Relaxed surfaces of Er2PdGa3 (Cm)

Miller indices refer to the conventional cell with roughly a = 10.3 Å, b = 4.4 Å, c = 7.1 Å, beta = 132.2°. A slab's termination, or an adsorbate's site, needn't be the most stable one. Unless it was free, the lattice is the bulk crystal's, which may come from another functional.

A (20-1) slab (4 Er, 6 Ga and 2 Pd atoms), relaxed in RPBE with the first 6 atoms held:
12
Lattice="4.4749 0 0 -2.2374 5.3017 0 0 0 23.4333" pbc="T T F"
Ga 0 4.454 6.395
Er 2.237 2.441 6.574
Ga 0 0.268 7.21
Pd 0 2.55 8.52
Er 2.237 0.376 9.371
Ga 2.237 3.521 9.361
Er 0 2.699 11.505
Ga 2.237 4.838 11.663
Ga 2.237 0.732 12.389
Pd 2.237 2.975 13.696
Er 0 0.782 14.471
Ga 0 4 14.476

A (20-1) slab with N added as an adsorbate (12 Er, 18 Ga, 1 N and 6 Pd atoms), relaxed in RPBE with the first 18 atoms held:
37
Lattice="-6.7123 5.3017 0 -6.7123 -5.3017 0 0 0 23.4333" pbc="T T F"
Ga -11.187 -0.848 6.395
Ga -6.712 -0.848 6.395
Ga -2.237 -0.848 6.395
Er -8.95 -2.861 6.574
Er -4.475 -2.861 6.574
Er -6.712 2.441 6.574
Ga -6.712 -5.034 7.21
Ga -8.95 0.268 7.21
Ga -4.475 0.268 7.21
Pd -6.712 -2.751 8.52
Pd -8.95 2.55 8.52
Pd -4.475 2.55 8.52
Ga -8.95 -1.781 9.361
Ga -4.475 -1.781 9.361
Er -11.187 0.376 9.371
Er -6.712 0.376 9.371
Er -2.237 0.376 9.371
Ga -6.712 3.521 9.361
Er -8.962 2.706 11.497
Er -4.463 2.706 11.497
Er -6.712 -2.562 11.565
Ga -6.712 4.906 11.597
Ga -8.933 -0.451 11.717
Ga -4.492 -0.451 11.717
Ga -6.712 0.896 12.193
Ga -11.16 0.718 12.458
Ga -2.265 0.718 12.458
Pd -6.713 3.082 13.638
Pd -8.911 -2.326 13.705
Pd -4.514 -2.326 13.706
Er -6.712 -4.627 14.461
Ga -11.108 -1.296 14.458
Ga -2.317 -1.296 14.458
Er -8.577 0.76 14.672
Er -4.848 0.76 14.672
Ga -6.713 -1.631 14.811
N -6.713 0.152 15.506

A (20-1) slab with NH2 added as an adsorbate (12 Er, 18 Ga, 2 H, 1 N and 6 Pd atoms), relaxed in RPBE with the first 18 atoms held:
39
Lattice="-6.7123 5.3017 0 -6.7123 -5.3017 0 0 0 23.4333" pbc="T T F"
Ga -11.187 -0.848 6.395
Ga -6.712 -0.848 6.395
Ga -2.237 -0.848 6.395
Er -8.95 -2.861 6.574
Er -4.475 -2.861 6.574
Er -6.712 2.441 6.574
Ga -6.712 -5.034 7.21
Ga -8.95 0.268 7.21
Ga -4.475 0.268 7.21
Pd -6.712 -2.751 8.52
Pd -8.95 2.55 8.52
Pd -4.475 2.55 8.52
Ga -8.95 -1.781 9.361
Ga -4.475 -1.781 9.361
Er -11.187 0.376 9.371
Er -6.712 0.376 9.371
Er -2.237 0.376 9.371
Ga -6.712 3.521 9.361
Er -4.475 2.647 11.403
Er -6.712 -2.599 11.532
Er -8.95 2.702 11.532
Ga -4.475 -0.394 11.577
Ga -8.964 -0.479 11.732
Ga -6.698 4.823 11.732
Ga -11.187 0.77 12.349
Ga -6.755 0.726 12.434
Ga -2.195 0.726 12.434
Pd -4.475 -2.175 13.59
Pd -8.881 -2.354 13.702
Pd -6.781 2.947 13.702
Ga -11.187 -1.443 14.207
Er -4.475 0.752 14.433
Ga -6.797 -1.191 14.53
Ga -2.152 -1.191 14.53
Er -6.294 -4.41 14.731
Er -9.369 0.891 14.731
N -11.187 1.066 16.273
H -4.475 -3.35 16.794
H -11.187 0.32 16.981

A (20-1) slab with NH2 added as an adsorbate (12 Er, 18 Ga, 2 H, 1 N and 6 Pd atoms), relaxed in RPBE with the first 18 atoms held:
39
Lattice="-6.7123 5.3017 0 -6.7123 -5.3017 0 0 0 23.4333" pbc="T T F"
Er -6.712 -4.558 6.432
Ga -11.187 -1.34 6.396
Ga -6.712 -1.34 6.396
Ga -2.237 -1.34 6.396
Er -8.95 0.744 6.432
Er -4.475 0.744 6.432
Pd -8.95 -2.354 7.229
Pd -4.475 -2.354 7.229
Pd -6.712 2.948 7.229
Ga -11.187 0.663 8.479
Ga -6.712 0.663 8.479
Ga -2.237 0.663 8.479
Ga -8.95 -0.459 9.284
Ga -4.475 -0.459 9.284
Ga -6.712 4.842 9.284
Er -6.712 -2.574 9.371
Er -8.95 2.728 9.371
Er -4.475 2.728 9.371
Ga -4.485 -1.8 11.519
Er -11.189 0.37 11.548
Er -6.711 0.37 11.548
Ga -6.702 3.502 11.519
Ga -8.95 -1.817 11.58
Er -2.237 0.357 11.619
Pd -8.95 2.391 12.283
Pd -6.704 -2.84 12.393
Pd -4.483 2.462 12.393
Ga -6.722 -5.126 13.657
Ga -8.95 0.188 13.726
Ga -4.465 0.176 13.657
Er -4.401 -2.868 14.295
Er -6.786 2.433 14.295
Er -8.95 -2.928 14.519
Ga -11.208 -0.915 14.508
Ga -6.692 -0.915 14.508
Ga -2.237 -0.757 14.922
N -2.237 0.897 16.308
H -3.055 0.803 16.915
H -1.42 0.803 16.915

A (20-1) slab with NH2 added as an adsorbate (12 Er, 18 Ga, 2 H, 1 N and 6 Pd atoms), relaxed in RPBE with the first 18 atoms held:
39
Lattice="-6.7123 5.3017 0 -6.7123 -5.3017 0 0 0 23.4333" pbc="T T F"
Ga -11.187 -0.848 6.395
Ga -6.712 -0.848 6.395
Ga -2.237 -0.848 6.395
Er -8.95 -2.861 6.574
Er -4.475 -2.861 6.574
Er -6.712 2.441 6.574
Ga -6.712 -5.034 7.21
Ga -8.95 0.268 7.21
Ga -4.475 0.268 7.21
Pd -6.712 -2.751 8.52
Pd -8.95 2.55 8.52
Pd -4.475 2.55 8.52
Ga -8.95 -1.781 9.361
Ga -4.475 -1.781 9.361
Er -11.187 0.376 9.371
Er -6.712 0.376 9.371
Er -2.237 0.376 9.371
Ga -6.712 3.521 9.361
Er -6.713 -2.61 11.526
Er -8.944 2.686 11.47
Er -4.481 2.685 11.471
Ga -8.949 -0.453 11.659
Ga -4.477 -0.453 11.66
Ga -6.712 4.838 11.685
Ga -11.202 0.727 12.424
Ga -2.223 0.723 12.427
Ga -6.713 0.761 12.378
Pd -8.912 -2.306 13.651
Pd -4.513 -2.306 13.654
Pd -6.712 2.983 13.703
Ga -11.166 -1.336 14.401
Ga -2.258 -1.337 14.404
Ga -6.713 -1.213 14.478
Er -8.974 0.797 14.468
Er -4.451 0.795 14.468
Er -6.71 -4.482 14.811
N -6.704 -4.387 16.946
H -6.679 -3.539 17.517
H -6.72 -5.175 17.596

A (20-1) slab (12 Er, 18 Ga and 6 Pd atoms), relaxed in RPBE with the first 18 atoms held:
36
Lattice="-6.7123 5.3017 0 -6.7123 -5.3017 0 0 0 23.4333" pbc="T T F"
Ga -11.187 -0.848 6.395
Ga -6.712 -0.848 6.395
Ga -2.237 -0.848 6.395
Er -8.95 -2.861 6.574
Er -4.475 -2.861 6.574
Er -6.712 2.441 6.574
Ga -6.712 -5.034 7.21
Ga -8.95 0.268 7.21
Ga -4.475 0.268 7.21
Pd -6.712 -2.751 8.52
Pd -8.95 2.55 8.52
Pd -4.475 2.55 8.52
Ga -8.95 -1.781 9.361
Ga -4.475 -1.781 9.361
Er -11.187 0.376 9.371
Er -6.712 0.376 9.371
Er -2.237 0.376 9.371
Ga -6.712 3.521 9.361
Er -6.713 -2.6 11.509
Er -8.949 2.701 11.509
Er -4.475 2.697 11.507
Ga -8.952 -0.463 11.673
Ga -4.475 -0.461 11.669
Ga -6.71 4.839 11.673
Ga -11.187 0.75 12.385
Ga -6.715 0.74 12.394
Ga -2.235 0.74 12.394
Pd -8.948 -2.327 13.7
Pd -4.475 -2.321 13.706
Pd -6.714 2.975 13.7
Er -6.699 -4.506 14.481
Ga -11.187 -1.291 14.477
Ga -6.719 -1.282 14.488
Ga -2.231 -1.282 14.488
Er -8.963 0.796 14.481
Er -4.475 0.782 14.477
